Relaxed crystal structures

HgCd3O4 (Pmn21), relaxed in r2SCAN:
{"group": "Pmn2_1", "cell": {"a": 7.36, "b": 6.37, "c": 5.66}, "sites": [["Hg", "2a", 0, 0.1674, 0], ["Cd", "2a", 0, 0.835, 0.4926], ["Cd", "4b", 0.2489, 0.3326, 0.4929], ["O", "2a", 0, 0.1661, 0.589], ["O", "2a", 0, 0.8243, 0.1002], ["O", "4b", 0.2434, 0.6626, 0.6007]]}

HgCd3O4 (Pm-3m), relaxed in r2SCAN:
{"group": "Pm-3m", "cell": {"a": 4.748}, "sites": [["Cd", "3c", 0, 0.5, 0.5], ["Hg", "1a", 0, 0, 0], ["O", "1b", 0.5, 0.5, 0.5], ["O", "3d", 0.5, 0, 0]]}

HgCd3O4 (Pm-3m), relaxed in HSEsol:
{"group": "Pm-3m", "cell": {"a": 4.694}, "sites": [["Cd", "3c", 0, 0.5, 0.5], ["Hg", "1a", 0, 0, 0], ["O", "1b", 0.5, 0.5, 0.5], ["O", "3d", 0.5, 0, 0]]}

HgCd3O4 (Pmn21), relaxed in HSEsol:
{"group": "Pmn2_1", "cell": {"a": 7.256, "b": 6.282, "c": 5.64}, "sites": [["Hg", "2a", 0, 0.167, 0], ["Cd", "2a", 0, 0.8343, 0.4938], ["Cd", "4b", 0.2489, 0.3327, 0.4941], ["O", "2a", 0, 0.1658, 0.5953], ["O", "2a", 0, 0.8255, 0.1047], ["O", "4b", 0.2445, 0.6632, 0.6051]]}

Bi3O4Cl (C2/c), relaxed in r2SCAN:
{"group": "C2/c", "cell": {"a": 19.452, "b": 5.692, "c": 5.73, "beta": 105.69}, "sites": [["Bi", "4e", 0, 0.704, 0.25], ["Bi", "8f", 0.1455, 0.2051, 0.4365], ["O", "8f", 0.0648, 0.4312, 0.4829], ["O", "8f", 0.0927, 0.039, 0.1082], ["Cl", "4c", 0.25, 0.25, 0]]}

Mg3HgO4 (Pmn21), relaxed in r2SCAN:
{"group": "Pmn2_1", "cell": {"a": 6.709, "b": 5.802, "c": 5.372}, "sites": [["Mg", "2a", 0, 0.1748, 0], ["Mg", "4b", 0.2488, 0.6645, 0.9991], ["Hg", "2a", 0, 0.8349, 0.4976], ["O", "2a", 0, 0.2065, 0.3661], ["O", "2a", 0, 0.8409, 0.9268], ["O", "4b", 0.225, 0.3499, 0.8647]]}

Mg3HgO4 (Pm-3m), relaxed in r2SCAN:
{"group": "Pm-3m", "cell": {"a": 4.466}, "sites": [["Mg", "3c", 0, 0.5, 0.5], ["Hg", "1a", 0, 0, 0], ["O", "1b", 0.5, 0.5, 0.5], ["O", "3d", 0.5, 0, 0]]}
